Relaxed structures from a DFT study of interstitial H near the interface of amorphous Al2O3 on amorphous InGa3Zn2O8

They can include metastable forms and reference structures, such as a clean host or a free molecule. Learned potentials proposed many of the starting structures, and made any amorphous part.

A periodic cell (Al52Ga30HIn10O158Zn20, charge +1), relaxed in HSE06:
271
Lattice="11 0 0 0 11 0 0 0 25.3497" pbc="T T T"
Ga 8.366 3.939 0.216
O 7.861 9.368 0.214
O 0.273 9.904 0.273
In 2.529 3.901 0.397
Zn 7.518 0.306 0.692
Zn 3.584 0.687 0.669
O 5.598 7.199 0.675
Ga 5.539 5.245 0.938
Ga 9.578 9.09 0.918
Ga 3.445 7.339 0.971
O 3.683 5.47 1.113
O 8.943 5.496 1.134
O 5.79 3.191 1.192
In 10.974 6.195 1.226
O 1.515 7.719 1.167
O 8.98 2.865 1.595
O 0.341 1.002 1.727
O 2.969 2.311 1.668
Zn 10.929 2.888 1.65
O 3.278 10.13 1.744
Zn 1.438 9.688 1.879
O 8.972 10.543 2.14
O 6.275 0.361 2.196
O 0.734 4.492 2.339
O 9.872 7.803 2.319
Ga 6.042 2.107 2.612
O 3.933 7.823 2.743
O 5.986 5.527 2.772
Zn 8.299 6.427 2.751
Ga 10.287 0.392 3.115
O 7.241 8.012 3.09
Zn 8.671 3.694 3.262
Ga 5.61 7.299 3.319
Ga 2.821 2.03 3.451
Ga 3.85 9.897 3.452
In 7.283 10.015 3.468
O 0.368 9.847 3.581
O 7.276 2.463 3.939
O 4.648 2.56 3.852
Zn 4.766 4.596 3.892
O 0.939 6.742 3.893
Ga 10.701 8.092 3.955
O 2.87 0.373 4.142
Ga 1.252 4.834 4.071
O 10.005 1.828 4.28
O 8.691 5.256 4.295
Zn 2.796 7.147 4.272
O 5.415 9.764 4.392
O 1.753 2.967 4.572
O 3.096 5.222 4.665
O 2.948 8.923 5.004
O 8.596 10.68 4.967
O 5.136 7.22 5.144
Zn 1.589 10.342 5.097
Ga 8.306 1.53 5.2
Ga 5.474 2.479 5.553
O 5.899 4.281 5.615
O 10.041 8.044 5.641
Zn 10.711 2.91 5.843
O 0.52 4.707 5.818
Ga 4.596 8.846 5.952
O 6.64 1.192 6.123
In 7.807 4.989 6.189
Zn 4.802 5.87 6.42
O 8.759 2.866 6.492
In 2.44 3.883 6.503
Zn 10.747 6.347 6.576
O 4.042 2.453 6.736
In 9.114 9.588 6.71
O 0.603 10.31 6.705
O 4.525 10.437 6.982
O 7.096 9.196 7.246
Ga 6.292 10.83 7.338
O 0.964 2.482 7.446
O 9.178 5.743 7.46
O 1.316 7.065 7.496
Zn 1.546 0.626 7.721
O 3.628 5.086 7.747
O 6.31 6.011 7.662
O 4.222 8.039 7.767
Ga 0.861 8.764 7.779
O 8.881 0.276 8.103
Ga 4.435 1.926 8.441
In 8.043 2.218 8.464
O 10.121 8.868 8.483
O 6.116 1.157 8.694
Zn 2.864 6.698 8.708
Ga 3.866 9.768 8.655
In 6.176 7.829 8.761
O 3.145 0.735 8.883
Ga 5.445 4.833 8.942
O 2.053 9.498 8.922
O 7.122 3.982 9.066
Ga 0.37 2.732 9.209
Zn 8.797 5.1 9.207
O 9.653 3.212 9.541
O 0.26 0.889 9.748
O 4.497 3.286 9.67
O 5.456 9.682 9.651
Ga 9.605 10.95 9.805
O 1.588 3.947 9.87
Ga 9.499 7.92 9.916
O 4.856 6.295 9.97
O 7.768 7.375 9.985
Zn 1.91 0.01 10.338
O 10.019 6.231 10.396
Zn 6.329 0.223 10.502
O 8.214 1.006 10.588
O 2.084 6.896 10.656
Ga 3.074 3.36 10.827
O 9.8 9.479 11.004
In 0.699 5.393 11.213
O 2.962 9.796 11.356
O 2.511 1.744 11.55
In 9.168 2.596 11.684
Zn 7.877 6.286 11.67
Ga 4.444 6.345 11.767
Ga 2.202 8.264 11.913
O 10.996 3.53 12.093
O 8.204 4.439 12.144
O 3.566 4.657 12.053
O 5.483 0.719 12.259
O 6.107 6.825 12.421
Zn 3.621 0.18 12.519
O 10.297 1.061 12.827
Ga 1.073 1.558 12.79
Ga 9.885 9.117 12.855
O 3.53 7.47 12.982
O 8.531 7.835 12.967
O 0.637 8.331 13.017
H 6.16 10.442 13.13
O 0.633 5.657 13.309
O 1.95 0.069 13.53
Ga 6.209 1.906 13.457
O 8.044 2.106 13.647
Ga 6.817 8.023 13.62
O 5.993 3.688 13.671
Zn 4.098 4.144 13.794
Al 7.849 4.115 13.837
Al 0.157 4.067 13.87
O 6.574 9.953 13.879
O 1.388 2.8 14.048
Al 0.701 7.067 14.298
O 9.689 10.025 14.447
Ga 9.478 0.951 14.59
O 9.533 4.038 14.612
O 7.501 5.638 14.796
Al 3.745 7.503 14.829
O 4.216 5.711 15.036
O 5.787 7.607 15.123
O 3.411 9.307 15.104
O 5.537 1.365 15.15
Al 2.043 10.483 15.162
O 2.104 6.814 15.272
O 10.341 7.293 15.362
O 3.325 3.442 15.53
Al 6.492 10.89 15.46
Al 5.882 5.782 15.665
Al 1.51 2.518 15.824
Al 8.789 6.495 15.766
O 8.099 0.377 15.947
O 10.572 1.92 15.873
O 0.846 4.305 15.861
Al 2.541 5.141 15.87
Al 9.974 9.009 15.965
O 0.703 9.67 16.034
O 2.342 0.969 16.054
O 8.271 8.225 16.081
Al 4.811 2.712 16.205
Al 9.858 3.57 16.393
O 5.869 4.122 16.492
O 5.765 9.774 16.545
Al 6.627 8.198 16.793
Al 4.095 9.341 16.765
O 9.039 5.181 16.945
O 8.164 2.872 16.979
O 4.097 7.628 17.014
O 6.743 6.367 17.197
Al 7.384 4.416 17.391
Al 8.056 1.22 17.523
O 2.645 5.303 17.61
O 2.936 10.202 17.633
O 4.394 1.943 17.683
O 1.635 2.584 17.769
Al 1.194 9.634 17.768
Al 2.764 1.03 17.924
O 10.266 9.133 18.088
O 10.42 3.486 18.198
Al 2.923 6.973 18.154
O 1.474 7.968 18.23
O 6.622 0.598 18.335
Al 1.28 4.344 18.361
O 9.475 0.842 18.487
Al 0.028 1.824 18.541
O 6.933 8.519 18.506
O 0.987 0.228 18.577
O 0.214 5.741 18.59
Al 9.564 5.07 18.965
Al 7.343 6.819 18.973
Al 10.842 7.443 18.962
O 7.602 4.789 19.103
O 9.09 6.871 19.082
Al 5.229 1.534 19.226
Al 9.572 10.275 19.339
Al 6.462 10.023 19.469
O 4.769 9.357 19.595
O 3.48 0.929 19.673
O 3.548 6.793 19.77
O 6.062 2.896 20.136
O 1.976 4.258 20.077
O 6.042 6.43 20.113
O 0.58 1.914 20.247
O 8.087 10.137 20.218
Al 1.09 0.165 20.474
Al 6.223 4.686 20.545
O 5.8 0.449 20.629
Al 4.982 7.84 20.598
O 2.181 9.742 20.584
O 9.881 4.708 20.682
O 0.277 7.497 20.678
Al 3.856 10.455 20.673
Al 3.037 5.5 20.832
O 10.55 10.331 20.765
Al 1.403 3.042 21.253
O 4.456 4.586 21.389
Al 6.674 1.8 21.489
Al 0.141 5.83 21.544
Al 1.812 8.159 21.53
O 6.357 8.686 21.456
O 1.899 6.267 21.93
O 3.69 8.227 21.86
Al 7.726 9.611 21.875
O 8.346 2.357 21.968
O 7.273 4.877 22.035
Al 8.957 4.216 22.143
O 1.1 0.416 22.266
O 2.773 2.45 22.257
O 0.514 4.001 22.395
O 3.998 10.937 22.474
Al 10.723 10.191 22.585
Al 4.224 3.375 22.659
O 9.193 9.07 22.707
O 7.203 0.128 22.83
O 5.709 2.437 22.843
O 9.873 6.037 22.772
Al 2.569 0.825 23.04
O 0.906 8.839 23.031
Al 6.653 5.778 23.434
O 5.093 6.422 23.373
Al 8.543 1.392 23.466
Al 9.334 7.486 23.537
Al 4.288 7.93 23.465
Al 5.467 10.831 23.499
O 10.035 0.49 23.864
O 9.325 3.761 23.935
O 7.655 7.132 24.003
Al 0.089 3.977 24.065
O 5.487 9.155 24.08
O 4.116 3.485 24.415
O 2.968 8.043 24.625
O 2.151 0.555 24.69
Al 5.767 2.589 24.768
O 6.696 4.604 24.824
Al 1.129 8.403 24.774
O 5.178 0.857 24.902
O 7.582 1.916 24.865
O 0.97 5.159 25.008
O 10.341 7.716 24.98
Al 6.652 8.204 25.034
O 0.57 2.603 25.062
Al 0.443 0.76 25.215

A periodic cell (Al52Ga30HIn10O158Zn20, charge +1), relaxed in HSE06:
271
Lattice="11 0 0 0 11 0 0 0 25.3497" pbc="T T T"
O 7.872 9.353 0.219
Ga 8.345 3.937 0.281
O 0.3 9.908 0.289
In 2.551 3.876 0.392
Zn 7.526 0.29 0.642
O 5.591 7.17 0.629
Zn 3.632 0.663 0.699
Ga 5.545 5.227 0.943
Ga 9.592 9.085 0.938
Ga 3.452 7.318 0.998
O 3.691 5.447 1.118
O 8.963 5.497 1.114
O 5.835 3.182 1.187
O 1.529 7.717 1.202
In 0.001 6.19 1.267
O 9.014 2.853 1.61
O 3.011 2.297 1.673
Zn 10.959 2.887 1.679
O 3.301 10.098 1.748
O 0.375 1.004 1.761
Zn 1.454 9.69 1.911
O 8.996 10.54 2.133
O 6.289 0.34 2.159
O 9.879 7.788 2.332
O 0.757 4.485 2.357
Ga 6.056 2.079 2.609
O 5.994 5.51 2.771
Zn 8.307 6.384 2.767
O 3.958 7.796 2.753
Ga 10.294 0.386 3.139
O 7.252 7.991 3.053
Zn 8.723 3.6 3.33
Ga 5.631 7.278 3.345
In 7.295 9.999 3.441
Ga 2.837 2.004 3.453
Ga 3.868 9.87 3.461
O 0.374 9.837 3.6
O 7.285 2.397 3.942
O 4.665 2.513 3.857
Zn 4.783 4.55 3.891
O 0.945 6.723 3.903
Ga 10.709 8.078 3.965
O 2.873 0.343 4.135
Ga 1.28 4.81 4.093
O 9.989 1.833 4.292
O 8.682 5.207 4.298
Zn 2.804 7.129 4.277
O 5.439 9.745 4.385
O 1.784 2.949 4.575
O 3.12 5.212 4.663
O 2.978 8.901 5.001
O 8.614 10.647 4.95
Zn 1.615 10.312 5.12
Ga 8.283 1.479 5.237
O 5.18 7.204 5.158
Ga 5.451 2.411 5.582
O 5.881 4.218 5.609
O 10.013 8.002 5.628
O 0.522 4.672 5.825
Zn 10.653 2.91 5.895
Ga 4.63 8.832 5.962
O 6.628 1.134 6.161
In 7.773 4.95 6.19
Zn 4.773 5.829 6.386
O 8.722 2.828 6.515
In 2.424 3.809 6.531
Zn 10.735 6.317 6.568
In 9.067 9.526 6.697
O 0.613 10.267 6.714
O 4.029 2.394 6.769
O 4.518 10.412 6.998
O 7.052 9.131 7.226
O 9.162 5.706 7.44
Ga 6.285 10.781 7.431
O 0.918 2.442 7.451
O 1.3 7.035 7.487
O 6.284 5.963 7.635
Zn 1.516 0.598 7.734
O 3.615 5.044 7.723
O 4.199 8.009 7.744
Ga 0.849 8.731 7.798
O 8.817 0.207 8.093
Ga 4.438 1.853 8.484
In 7.952 2.142 8.49
O 10.089 8.807 8.453
Zn 2.871 6.678 8.667
Ga 3.839 9.736 8.662
O 6.092 1.089 8.759
In 6.138 7.77 8.751
O 3.106 0.692 8.894
Ga 5.398 4.784 8.91
O 2.035 9.433 8.97
O 7.076 3.945 9.057
Ga 0.318 2.68 9.224
Zn 8.772 5.016 9.163
O 9.585 3.131 9.517
O 5.437 9.621 9.638
O 0.211 0.829 9.729
O 4.454 3.255 9.666
O 1.573 3.906 9.807
Ga 9.552 10.889 9.792
O 4.798 6.261 9.917
Ga 9.445 7.85 9.869
O 7.721 7.299 9.985
O 9.991 6.166 10.337
Zn 1.875 0.001 10.357
O 8.169 0.898 10.621
O 2.097 6.889 10.618
Ga 3.035 3.314 10.818
Zn 6.354 10.882 10.858
O 9.736 9.401 10.961
In 0.716 5.389 11.102
O 2.936 9.829 11.399
O 2.418 1.739 11.563
Zn 7.88 6.14 11.615
In 9.083 2.514 11.662
Ga 4.391 6.276 11.713
O 10.951 3.501 11.938
Ga 2.193 8.269 11.866
O 3.489 4.623 12.044
O 8.185 4.333 12.171
O 5.331 0.845 12.384
O 6.075 6.5 12.416
Zn 3.546 0.209 12.597
O 6.597 9.596 12.647
Ga 1.028 1.587 12.837
Ga 9.788 9.009 12.791
O 10.252 1.134 12.864
O 3.535 7.467 12.923
O 0.61 8.318 12.942
O 8.553 7.624 12.973
H 5.931 10.15 13.063
O 0.611 5.634 13.209
Ga 6.742 7.912 13.375
O 1.866 0.103 13.584
Ga 6.16 1.848 13.636
Al 0.024 4.059 13.628
O 8 2.09 13.732
O 5.975 3.657 13.766
Zn 4.125 4.186 13.779
Al 7.808 4.077 13.877
O 1.256 2.894 14.085
Al 0.683 7.043 14.192
O 9.608 10.025 14.326
Ga 9.404 0.975 14.599
O 9.554 4.11 14.579
O 7.484 5.604 14.848
Al 3.708 7.516 14.759
O 4.214 5.76 15.015
O 5.824 7.695 15.028
O 3.33 9.307 15.072
O 2.068 6.798 15.197
O 10.336 7.325 15.244
Al 1.976 10.514 15.211
O 5.48 1.489 15.356
O 3.254 3.51 15.521
Al 5.861 5.865 15.658
Al 8.796 6.54 15.702
Al 9.946 9.033 15.783
O 10.525 1.953 15.91
Al 1.428 2.55 15.86
Al 2.515 5.177 15.882
O 8.141 0.43 16.033
O 2.286 1.014 16.072
O 0.824 4.324 16.137
O 8.33 8.267 16.113
O 0.601 9.726 16.077
Al 4.722 2.871 16.293
Al 6.396 0.399 16.376
Al 9.946 3.709 16.37
O 5.716 9.834 16.513
O 5.81 4.234 16.572
Al 6.663 8.293 16.736
Al 4.048 9.342 16.711
O 8.229 3.047 16.824
O 9.097 5.309 16.945
O 4.091 7.641 16.98
O 6.751 6.458 17.169
Al 7.408 4.536 17.319
Al 8.314 1.466 17.498
O 2.678 5.348 17.617
O 2.897 10.215 17.592
O 4.297 2.022 17.734
O 1.608 2.588 17.831
Al 1.13 9.646 17.826
Al 2.716 1.044 17.956
O 6.651 1.043 18.004
O 10.379 3.522 18.243
Al 2.939 7.006 18.163
Al 1.246 4.398 18.273
O 1.489 7.983 18.252
O 10.328 9.169 18.303
O 6.905 8.559 18.492
O 0.997 0.258 18.638
O 9.509 0.927 18.614
Al 0.062 1.891 18.628
O 0.211 5.795 18.628
Al 9.56 5.119 18.968
Al 7.328 6.847 18.95
Al 10.826 7.49 19.026
O 7.598 4.808 19.06
O 9.065 6.904 19.142
Al 5.245 1.589 19.207
Al 9.581 10.328 19.427
O 4.691 9.261 19.645
O 3.486 0.901 19.688
O 3.534 6.776 19.792
Al 6.424 9.734 19.778
O 1.952 4.266 20.055
O 6.042 6.426 20.112
O 6.09 2.873 20.193
O 0.578 1.923 20.329
O 8.099 10.121 20.259
O 5.901 0.411 20.425
Al 1.073 0.179 20.533
Al 6.241 4.667 20.528
Al 4.903 7.746 20.643
O 2.123 9.717 20.605
Al 3.784 10.41 20.648
O 9.882 4.744 20.689
Al 3.015 5.469 20.822
O 0.246 7.498 20.754
O 10.518 10.407 20.878
Al 1.436 3.068 21.261
O 4.457 4.581 21.367
O 6.393 8.71 21.363
Al 6.733 1.69 21.523
Al 0.144 5.817 21.565
Al 1.786 8.148 21.577
O 1.902 6.25 21.944
O 3.666 8.224 21.905
Al 7.77 9.636 21.945
O 8.393 2.377 21.961
O 7.29 4.883 22.029
Al 8.964 4.229 22.111
O 1.147 0.406 22.323
O 2.798 2.467 22.268
O 0.521 4 22.407
O 4.03 10.949 22.424
Al 4.268 3.375 22.644
O 7.098 0.123 22.734
Al 10.742 10.226 22.664
O 5.737 2.422 22.836
O 9.212 9.079 22.791
O 9.882 5.965 22.853
Al 2.62 0.843 23.055
O 0.908 8.839 23.078
O 5.115 6.426 23.294
Al 6.668 5.777 23.427
Al 4.282 7.906 23.498
Al 5.467 10.819 23.487
Al 8.806 1.764 23.582
Al 9.359 7.465 23.573
O 10.095 0.574 23.929
O 9.354 3.603 23.945
O 7.664 7.137 23.986
Al 0.124 3.999 24.08
O 5.503 9.134 24.055
O 4.154 3.49 24.408
O 2.208 0.568 24.71
O 2.973 8.018 24.655
Al 5.786 2.567 24.751
O 6.726 4.613 24.818
Al 1.141 8.397 24.813
O 5.194 0.84 24.895
O 7.597 1.929 24.869
O 0.988 5.178 25.026
O 10.359 7.708 25.013
Al 6.664 8.197 25.035
O 0.633 2.628 25.088
Al 0.506 0.77 25.256

A periodic cell (Al52Ga30HIn10O158Zn20, charge -1), relaxed in HSE06:
271
Lattice="11 0 0 0 11 0 0 0 25.3497" pbc="T T T"
Ga 8.376 3.964 0.223
O 7.865 9.371 0.216
O 0.276 9.908 0.273
In 2.526 3.9 0.397
Zn 7.54 0.321 0.711
Zn 3.588 0.693 0.678
O 5.606 7.185 0.689
Ga 9.577 9.097 0.928
Ga 5.533 5.239 0.951
Ga 3.43 7.335 0.983
O 3.675 5.469 1.11
O 8.94 5.521 1.139
O 5.768 3.194 1.193
O 1.506 7.727 1.179
In 10.973 6.203 1.254
O 8.988 2.886 1.59
O 0.321 0.998 1.741
O 2.954 2.313 1.671
Zn 10.934 2.888 1.665
O 3.264 10.137 1.747
Zn 1.419 9.72 1.899
O 8.967 10.562 2.131
O 6.263 0.374 2.185
O 9.865 7.819 2.328
O 0.73 4.496 2.351
Ga 6.034 2.119 2.623
O 3.92 7.826 2.737
O 5.971 5.526 2.782
Zn 8.29 6.431 2.773
O 7.227 8.026 3.063
Ga 10.258 0.407 3.156
Zn 8.698 3.681 3.289
Ga 5.6 7.306 3.313
Ga 2.815 2.041 3.459
Ga 3.828 9.902 3.461
In 7.263 10.029 3.466
O 0.357 9.866 3.597
O 7.286 2.471 3.912
O 4.637 2.559 3.86
Zn 4.759 4.604 3.925
O 0.919 6.753 3.886
Ga 10.688 8.111 3.97
O 2.842 0.378 4.138
Ga 1.253 4.837 4.088
O 9.983 1.873 4.291
O 8.659 5.261 4.302
Zn 2.779 7.162 4.275
O 5.401 9.765 4.376
O 1.766 2.988 4.578
O 3.083 5.25 4.66
O 8.609 10.705 4.918
O 2.944 8.937 4.994
O 5.133 7.228 5.128
Zn 1.589 10.356 5.141
Ga 8.264 1.544 5.221
Ga 5.408 2.467 5.593
O 5.845 4.268 5.63
O 9.988 8.055 5.631
O 0.495 4.716 5.816
Zn 10.619 2.96 5.913
Ga 4.604 8.855 5.963
O 6.581 1.157 6.061
In 7.741 4.998 6.204
Zn 4.734 5.914 6.428
O 8.682 2.904 6.487
In 2.394 3.853 6.547
Zn 10.699 6.352 6.572
In 9.06 9.609 6.701
O 0.539 10.293 6.699
O 4 2.438 6.777
O 4.505 10.445 6.983
O 7.031 9.183 7.193
O 0.902 2.501 7.447
O 9.13 5.763 7.43
Ga 6.285 10.844 7.357
O 1.248 7.074 7.504
O 6.255 6.039 7.642
O 3.571 5.103 7.737
O 4.167 8.026 7.719
Zn 1.365 0.617 7.815
Ga 0.763 8.761 7.809
O 8.815 0.354 7.977
Ga 4.396 1.867 8.488
In 8.026 2.268 8.533
O 10.021 8.897 8.497
Ga 3.783 9.771 8.633
O 6.091 1.132 8.706
Zn 2.827 6.731 8.689
In 6.15 7.84 8.794
O 3.061 0.712 8.89
Ga 5.404 4.837 8.929
O 1.98 9.472 8.931
O 7.084 4.032 9.046
Ga 0.324 2.747 9.235
Zn 8.737 5.234 9.221
O 9.646 3.353 9.503
O 4.455 3.292 9.641
O 0.15 0.872 9.661
O 5.319 9.606 9.654
O 1.593 3.956 9.843
Ga 9.334 10.833 9.769
O 7.78 7.205 9.946
O 4.846 6.3 9.961
Ga 9.451 7.978 10.002
H 7.841 9.903 9.992
O 10.084 6.301 10.378
Zn 1.762 10.992 10.357
Zn 6.421 0.044 10.531
O 8.236 1.217 10.536
O 2.148 6.911 10.672
Ga 3.063 3.36 10.83
O 10.019 9.458 11.064
In 0.731 5.434 11.166
O 2.874 9.832 11.36
O 2.452 1.767 11.548
In 9.183 2.641 11.665
Zn 7.844 6.295 11.762
Ga 4.432 6.373 11.757
Ga 2.196 8.282 11.94
O 5.41 0.936 12.028
O 0.009 3.564 12.004
O 3.575 4.664 12.052
O 8.244 4.465 12.206
Zn 3.697 0.188 12.44
O 6.083 6.909 12.42
O 10.338 1.136 12.887
Ga 1.126 1.551 12.864
Ga 9.917 9.079 12.882
O 3.522 7.473 12.999
O 8.527 7.84 12.967
O 0.686 8.315 13.092
O 0.649 5.643 13.311
Ga 6.226 1.813 13.381
Ga 6.771 8.232 13.548
O 2.042 0.1 13.56
O 8.059 2.103 13.658
O 6.017 3.626 13.683
Al 0.088 4.053 13.718
Zn 4.159 4.135 13.775
O 6.621 10.019 13.813
Al 7.847 4.051 13.87
O 1.323 2.867 14.107
Al 0.748 7.03 14.33
O 9.753 10.019 14.459
Ga 9.482 0.947 14.603
O 9.585 4.018 14.636
O 7.538 5.579 14.826
Al 3.785 7.488 14.829
O 4.259 5.697 15.036
O 5.561 1.344 15.116
O 5.819 7.603 15.111
O 3.416 9.28 15.122
Al 2.071 10.472 15.172
O 2.148 6.767 15.304
Al 6.527 10.836 15.334
O 10.376 7.267 15.375
O 3.355 3.422 15.519
Al 5.924 5.784 15.647
Al 8.809 6.484 15.765
O 8.117 0.367 15.934
O 10.595 1.9 15.934
Al 1.503 2.512 15.874
Al 2.626 5.111 15.913
Al 10.007 8.991 15.957
O 2.346 0.959 16.074
O 8.323 8.21 16.111
O 0.737 9.653 16.059
Al 4.861 2.681 16.164
O 0.926 4.279 16.161
Al 9.902 3.561 16.422
O 5.887 4.115 16.496
O 5.799 9.8 16.535
Al 6.647 8.21 16.751
Al 4.136 9.351 16.753
O 8.187 2.866 16.977
O 9.071 5.173 16.96
O 4.154 7.645 17.046
O 6.774 6.367 17.191
Al 7.405 4.412 17.378
Al 8.082 1.206 17.494
O 4.429 1.935 17.666
O 2.75 5.309 17.654
O 2.98 10.197 17.655
O 1.661 2.528 17.832
Al 1.231 9.621 17.787
Al 2.798 1.025 17.931
O 10.299 9.11 18.121
O 10.417 3.461 18.239
Al 1.278 4.348 18.234
Al 2.981 6.983 18.172
O 1.515 7.957 18.247
O 6.654 0.611 18.346
O 9.478 0.813 18.502
O 6.949 8.532 18.479
O 0.999 0.196 18.613
Al 0.044 1.803 18.561
O 0.225 5.742 18.581
Al 7.359 6.831 18.945
Al 9.58 5.062 18.965
Al 10.863 7.437 18.96
O 7.612 4.782 19.099
O 9.102 6.866 19.099
Al 5.254 1.547 19.217
Al 6.49 10.058 19.399
Al 9.576 10.246 19.353
O 3.525 0.929 19.674
O 4.834 9.358 19.661
O 3.57 6.819 19.807
O 1.959 4.266 20.049
O 6.07 2.911 20.136
O 6.067 6.443 20.102
O 8.079 10.074 20.23
O 0.573 1.886 20.279
Al 1.086 0.144 20.495
Al 6.244 4.701 20.527
O 5.838 0.464 20.634
O 2.206 9.742 20.6
O 9.885 4.709 20.691
O 0.298 7.494 20.68
Al 5.013 7.835 20.651
Al 3.881 10.464 20.684
Al 3.031 5.489 20.804
O 10.543 10.317 20.79
Al 1.404 3.057 21.227
O 4.46 4.592 21.376
Al 6.675 1.824 21.486
Al 0.153 5.828 21.538
Al 1.834 8.148 21.539
O 6.358 8.596 21.61
O 1.911 6.253 21.93
O 3.695 8.229 21.894
Al 7.713 9.58 21.895
O 8.347 2.353 21.984
O 7.278 4.883 22.037
O 2.773 2.45 22.243
Al 8.964 4.224 22.15
O 1.108 0.385 22.29
O 0.522 3.996 22.399
O 4.013 10.946 22.483
Al 4.222 3.385 22.648
Al 10.725 10.175 22.603
O 9.195 9.062 22.727
O 5.714 2.456 22.843
O 9.887 6.045 22.773
O 7.206 0.103 22.855
Al 2.575 0.831 23.044
O 0.908 8.82 23.041
Al 6.655 5.778 23.441
O 5.088 6.406 23.403
Al 8.528 1.364 23.47
Al 4.299 7.924 23.489
Al 5.472 10.819 23.521
Al 9.337 7.479 23.552
O 10.032 0.486 23.875
O 9.327 3.788 23.942
O 7.663 7.118 24.03
Al 0.092 3.984 24.068
O 5.467 9.158 24.142
O 4.107 3.488 24.406
O 2.964 8.031 24.637
O 2.153 0.572 24.698
Al 5.768 2.599 24.767
O 6.697 4.595 24.828
Al 1.128 8.398 24.786
O 5.168 0.873 24.898
O 7.581 1.912 24.866
O 0.965 5.163 25.021
O 10.342 7.717 24.993
O 0.564 2.607 25.068
Al 6.658 8.198 25.056
Al 0.441 0.765 25.225
